Relaxed structures from a DFT study of Hf(N(CH3)2)3(NH2) adsorbed on Hf/N-terminated HfN(100)

They can include metastable forms and reference structures, such as a clean host or a free molecule. Learned potentials proposed many of the starting structures, and made any amorphous part.

A slab (C6H20Hf61N64), relaxed in rev-vdW-DF2 with the first 60 atoms held:
151
Lattice="13.205 0 0 -6.2141 11.6514 0 0 0 27.5" pbc="T T F"
N 0.01 0 6
Hf 8.166 0.388 6
N 3.117 0.777 6
Hf 11.273 1.165 6
N 6.224 1.554 6
Hf 1.175 1.942 6
N 9.331 2.33 6
Hf 4.282 2.719 6
N -0.767 3.107 6
Hf 7.389 3.495 6
N 2.34 3.884 6
Hf 10.496 4.272 6
N 5.447 4.661 6
Hf 0.398 5.049 6
N 8.554 5.437 6
Hf 3.505 5.826 6
N -1.544 6.214 6
Hf 6.613 6.603 6
N 1.563 6.991 6
Hf -3.485 7.379 6
N 4.671 7.768 6
Hf -0.378 8.156 6
N 7.778 8.544 6
Hf 2.729 8.933 6
N -2.32 9.321 6
Hf 5.836 9.71 6
N 0.787 10.098 6
Hf -4.262 10.486 6
N 3.894 10.875 6
Hf -1.155 11.263 6
Hf 0.01 0 8.265
N 8.166 0.388 8.265
Hf 3.117 0.777 8.265
N 11.273 1.165 8.265
Hf 6.224 1.554 8.265
N 1.175 1.942 8.265
Hf 9.331 2.33 8.265
N 4.282 2.719 8.265
Hf -0.767 3.107 8.265
N 7.389 3.495 8.265
Hf 2.34 3.884 8.265
N 10.496 4.272 8.265
Hf 5.447 4.661 8.265
N 0.398 5.049 8.265
Hf 8.554 5.437 8.265
N 3.505 5.826 8.265
Hf -1.544 6.214 8.265
N 6.613 6.603 8.265
Hf 1.563 6.991 8.265
N -3.485 7.379 8.265
Hf 4.671 7.768 8.265
N -0.378 8.156 8.265
Hf 7.778 8.544 8.265
N 2.729 8.933 8.265
Hf -2.32 9.321 8.265
N 5.836 9.71 8.265
Hf 0.787 10.098 8.265
N -4.262 10.486 8.265
Hf 3.894 10.875 8.265
N -1.155 11.263 8.265
Hf 8.148 0.386 10.527
Hf 11.276 1.166 10.527
Hf 1.189 1.934 10.525
Hf 4.287 2.688 10.531
Hf 7.381 3.473 10.531
Hf 10.499 4.271 10.523
Hf 0.399 5.046 10.527
Hf 3.51 5.825 10.528
Hf 6.613 6.602 10.529
Hf -3.469 7.397 10.531
Hf -0.385 8.174 10.527
Hf 2.726 8.934 10.53
Hf 5.838 9.706 10.528
Hf -4.233 10.496 10.531
N 3.113 0.779 10.57
N 6.223 1.55 10.562
N 9.329 2.326 10.563
N -0.761 3.104 10.566
N 2.349 3.876 10.568
N 5.447 4.648 10.566
N 8.555 5.437 10.573
N -1.541 6.218 10.562
N 1.56 6.992 10.568
N 4.673 7.766 10.56
N 7.789 8.551 10.566
N -2.318 9.324 10.562
N 0.778 10.103 10.594
N 3.891 10.877 10.568
N -6.193 11.647 10.568
Hf -1.157 11.264 10.656
Hf 9.348 2.327 12.711
Hf -0.768 3.108 12.715
Hf 2.335 3.898 12.708
Hf 5.449 4.673 12.709
Hf 8.559 5.435 12.712
Hf -1.533 6.201 12.711
Hf 1.575 6.971 12.715
Hf 4.674 7.766 12.716
Hf 7.767 8.537 12.709
Hf 3.916 10.874 12.715
Hf 6.986 11.649 12.708
N 8.21 0.394 12.801
N 1.162 1.95 12.825
N 4.283 2.732 12.812
N 7.406 3.511 12.832
N -3.491 7.357 12.832
N -0.363 8.115 12.8
Hf 0.848 10.062 12.793
N -4.273 10.479 12.812
Hf 3.09 0.793 12.874
N 11.278 1.164 12.862
Hf 6.256 1.572 12.859
N 10.498 4.271 12.852
N 0.402 5.045 12.862
N 3.514 5.82 12.864
N 6.62 6.598 12.858
N 2.745 8.923 12.873
Hf -2.321 9.285 12.859
N 5.844 9.705 12.864
N -1.16 11.266 12.893
N 3.276 0.68 15.133
Hf -1.005 11.174 15.095
N 6.191 1.614 15.171
N -2.385 9.321 15.172
H 4.573 2.994 15.292
H -4.366 10.093 15.295
H 8.075 0.65 15.397
H -0.644 8.116 15.392
H 8.134 2.447 15.485
H -2.199 7.215 15.483
H 2.496 0.197 15.586
H 3.334 1.595 15.587
H 6.179 3.712 15.557
H -4.237 8.339 15.561
C 5.557 2.806 15.742
C -3.734 9.316 15.744
C 7.543 1.539 15.755
C -1.679 8.165 15.753
H 1.925 9.432 15.891
N 0.222 10.441 16.565
H 5.441 2.727 16.843
H -3.717 9.457 16.846
C 1.436 9.72 16.836
H 7.506 1.502 16.862
H -1.661 8.213 16.86
H 1.25 8.792 17.42
H 2.16 10.328 17.422
H -1.407 11.412 17.522
C -0.47 10.853 17.771
H -0.787 9.996 18.403
H 0.132 11.538 18.405

A slab (C6H20Hf61N64), relaxed in rev-vdW-DF2 with the first 60 atoms held:
151
Lattice="13.205 0 0 -6.2141 11.6514 0 0 0 27.5" pbc="T T F"
N 0.01 0 6
Hf 8.166 0.388 6
N 3.117 0.777 6
Hf 11.273 1.165 6
N 6.224 1.554 6
Hf 1.175 1.942 6
N 9.331 2.33 6
Hf 4.282 2.719 6
N -0.767 3.107 6
Hf 7.389 3.495 6
N 2.34 3.884 6
Hf 10.496 4.272 6
N 5.447 4.661 6
Hf 0.398 5.049 6
N 8.554 5.437 6
Hf 3.505 5.826 6
N -1.544 6.214 6
Hf 6.613 6.603 6
N 1.563 6.991 6
Hf -3.485 7.379 6
N 4.671 7.768 6
Hf -0.378 8.156 6
N 7.778 8.544 6
Hf 2.729 8.933 6
N -2.32 9.321 6
Hf 5.836 9.71 6
N 0.787 10.098 6
Hf -4.262 10.486 6
N 3.894 10.875 6
Hf -1.155 11.263 6
Hf 0.01 0 8.265
N 8.166 0.388 8.265
Hf 3.117 0.777 8.265
N 11.273 1.165 8.265
Hf 6.224 1.554 8.265
N 1.175 1.942 8.265
Hf 9.331 2.33 8.265
N 4.282 2.719 8.265
Hf -0.767 3.107 8.265
N 7.389 3.495 8.265
Hf 2.34 3.884 8.265
N 10.496 4.272 8.265
Hf 5.447 4.661 8.265
N 0.398 5.049 8.265
Hf 8.554 5.437 8.265
N 3.505 5.826 8.265
Hf -1.544 6.214 8.265
N 6.613 6.603 8.265
Hf 1.563 6.991 8.265
N -3.485 7.379 8.265
Hf 4.671 7.768 8.265
N -0.378 8.156 8.265
Hf 7.778 8.544 8.265
N 2.729 8.933 8.265
Hf -2.32 9.321 8.265
N 5.836 9.71 8.265
Hf 0.787 10.098 8.265
N -4.262 10.486 8.265
Hf 3.894 10.875 8.265
N -1.155 11.263 8.265
Hf 8.184 0.398 10.523
Hf 1.148 1.929 10.535
Hf 4.28 2.719 10.526
Hf 7.405 3.484 10.534
Hf 10.501 4.243 10.539
Hf 0.389 5.033 10.527
Hf 3.506 5.827 10.525
Hf 6.606 6.601 10.525
Hf -3.484 7.378 10.527
Hf -0.378 8.155 10.526
Hf 2.736 8.941 10.528
Hf 5.837 9.73 10.528
Hf -4.278 10.495 10.532
Hf -1.155 11.257 10.524
N 3.111 0.778 10.568
Hf 11.278 1.178 10.637
N 6.226 1.551 10.559
N 9.33 2.327 10.573
N -0.763 3.111 10.553
N 2.333 3.877 10.561
N 5.451 4.656 10.566
N 8.558 5.433 10.565
N -1.548 6.204 10.561
N 1.561 6.986 10.567
N 4.674 7.777 10.577
N 7.774 8.544 10.565
N -2.326 9.323 10.567
N 0.794 10.102 10.565
N 3.902 10.888 10.603
N -6.209 11.649 10.572
Hf 3.13 0.773 12.71
Hf 6.207 1.545 12.705
Hf 2.357 3.887 12.705
Hf 5.444 4.658 12.715
Hf 8.547 5.446 12.707
Hf -1.545 6.23 12.704
Hf 1.569 6.997 12.711
Hf 4.67 7.753 12.73
Hf 7.782 8.531 12.709
Hf -2.321 9.317 12.717
Hf 0.772 10.087 12.712
N 8.139 0.374 12.778
N 1.2 1.939 12.815
Hf -0.751 3.118 12.845
N 7.366 3.5 12.843
N 10.482 4.296 12.83
N 0.413 5.07 12.81
N 5.835 9.683 12.808
N -4.251 10.471 12.844
Hf 3.873 10.842 12.793
N 11.277 1.18 12.913
Hf 9.284 2.331 12.861
N 4.279 2.716 12.862
N 3.503 5.825 12.858
N 6.61 6.598 12.854
N -3.486 7.376 12.859
N -0.377 8.15 12.86
N 2.726 8.929 12.854
N -1.154 11.256 12.86
Hf -6.174 11.631 12.859
N -0.598 3.16 15.146
N 6.628 11.434 15.1
N 9.15 2.086 15.155
H -1.926 4.82 15.223
H 6.307 10.466 15.216
H 8.281 0.153 15.325
Hf 11.296 1.376 15.259
H 1.126 1.916 15.338
H 7.105 1.505 15.411
H 9.565 4.163 15.398
H 1.445 3.662 15.48
H -0.217 5.202 15.563
C 8.136 1.177 15.697
C 0.72 2.854 15.734
H 7.887 3.694 15.738
C -1.018 4.452 15.717
C 8.943 3.376 15.841
H -5.839 11.572 15.802
H 4.181 11.149 16.559
H 8.161 1.168 16.804
H 0.676 2.801 16.838
H -1.216 4.391 16.804
H 9.177 3.307 16.923
N 11.274 1.285 17.32
C 4.497 11.616 17.53
H 5.224 10.905 17.98
H 3.586 11.627 18.162
H -1.108 2.908 18.366
C 11.687 1.905 18.552
H 12.47 1.314 19.075
H 10.845 2.016 19.267

A slab (C6H20Hf61N64), relaxed in rev-vdW-DF2 with the first 60 atoms held:
151
Lattice="13.205 0 0 -6.2141 11.6514 0 0 0 27.5" pbc="T T F"
N 0.01 0 6
Hf 8.166 0.388 6
N 3.117 0.777 6
Hf 11.273 1.165 6
N 6.224 1.554 6
Hf 1.175 1.942 6
N 9.331 2.33 6
Hf 4.282 2.719 6
N -0.767 3.107 6
Hf 7.389 3.495 6
N 2.34 3.884 6
Hf 10.496 4.272 6
N 5.447 4.661 6
Hf 0.398 5.049 6
N 8.554 5.437 6
Hf 3.505 5.826 6
N -1.544 6.214 6
Hf 6.613 6.603 6
N 1.563 6.991 6
Hf -3.485 7.379 6
N 4.671 7.768 6
Hf -0.378 8.156 6
N 7.778 8.544 6
Hf 2.729 8.933 6
N -2.32 9.321 6
Hf 5.836 9.71 6
N 0.787 10.098 6
Hf -4.262 10.486 6
N 3.894 10.875 6
Hf -1.155 11.263 6
Hf 0.01 0 8.265
N 8.166 0.388 8.265
Hf 3.117 0.777 8.265
N 11.273 1.165 8.265
Hf 6.224 1.554 8.265
N 1.175 1.942 8.265
Hf 9.331 2.33 8.265
N 4.282 2.719 8.265
Hf -0.767 3.107 8.265
N 7.389 3.495 8.265
Hf 2.34 3.884 8.265
N 10.496 4.272 8.265
Hf 5.447 4.661 8.265
N 0.398 5.049 8.265
Hf 8.554 5.437 8.265
N 3.505 5.826 8.265
Hf -1.544 6.214 8.265
N 6.613 6.603 8.265
Hf 1.563 6.991 8.265
N -3.485 7.379 8.265
Hf 4.671 7.768 8.265
N -0.378 8.156 8.265
Hf 7.778 8.544 8.265
N 2.729 8.933 8.265
Hf -2.32 9.321 8.265
N 5.836 9.71 8.265
Hf 0.787 10.098 8.265
N -4.262 10.486 8.265
Hf 3.894 10.875 8.265
N -1.155 11.263 8.265
Hf 11.253 1.156 10.529
Hf 1.174 1.949 10.524
Hf 4.302 2.71 10.532
Hf 7.393 3.474 10.527
Hf 10.49 4.261 10.529
Hf 0.396 5.05 10.525
Hf 3.504 5.829 10.525
Hf 6.619 6.606 10.524
Hf -3.484 7.379 10.526
Hf -0.368 8.172 10.53
Hf 2.726 8.963 10.531
Hf 5.822 9.722 10.529
Hf -4.259 10.486 10.528
Hf -1.125 11.272 10.536
N 0.009 0.005 10.564
Hf 8.161 0.383 10.646
N 3.124 0.776 10.56
N 6.226 1.557 10.565
N 9.323 2.317 10.608
N -0.773 3.101 10.577
N 2.347 3.883 10.566
N 5.451 4.661 10.562
N 8.554 5.43 10.567
N -1.541 6.218 10.568
N 1.566 7.001 10.562
N 4.668 7.774 10.567
N 7.774 8.55 10.567
N -2.312 9.329 10.562
N 0.787 10.095 10.559
N 3.895 10.879 10.567
Hf 0.025 0.004 12.707
Hf 3.109 0.781 12.702
Hf -0.753 3.115 12.729
Hf 2.341 3.89 12.711
Hf 5.45 4.678 12.709
Hf 8.556 5.457 12.715
Hf -1.545 6.209 12.712
Hf 1.567 6.976 12.705
Hf 4.68 7.758 12.707
Hf 7.782 8.548 12.716
Hf -2.334 9.316 12.706
N 11.302 1.179 12.811
Hf 9.351 2.373 12.816
N 4.263 2.741 12.825
N 7.385 3.532 12.787
N -0.388 8.138 12.825
N 2.744 8.916 12.811
N 5.856 9.706 12.833
N -1.179 11.262 12.827
N 8.154 0.375 12.913
Hf 6.198 1.591 12.851
N 1.18 1.948 12.855
N 10.5 4.279 12.859
N 0.399 5.053 12.858
N 3.507 5.831 12.859
N 6.618 6.607 12.859
N -3.481 7.383 12.859
Hf 0.784 10.075 12.856
N -4.259 10.489 12.859
Hf 3.928 10.86 12.861
N 3.909 11.177 15.093
Hf 8.054 0.403 15.202
H 4.376 0.593 15.234
N 6.175 1.743 15.184
N 0.892 10.013 15.153
H 10.848 0.229 15.271
H 2.729 8.937 15.289
H -1.152 10.562 15.341
H 7.601 3.305 15.45
H 5.901 3.864 15.355
H 4.157 2.345 15.478
H 1.271 7.977 15.634
C 4.821 1.486 15.7
C 6.57 3.049 15.734
H -0.802 8.844 15.664
C 1.744 8.976 15.764
C -0.427 9.879 15.796
H 4.087 10.419 15.762
H 4.806 1.335 16.797
H 6.49 3.065 16.837
H 1.862 9.137 16.854
H -0.384 10.076 16.885
H 10.508 1.239 17.118
N 8.435 0.821 17.209
H 6.415 0.509 17.765
C 9.694 1.15 17.85
C 7.383 0.786 18.209
H 9.632 2.12 18.386
H 9.987 0.387 18.603
H 7.251 1.764 18.72
H 7.605 0.041 19.002
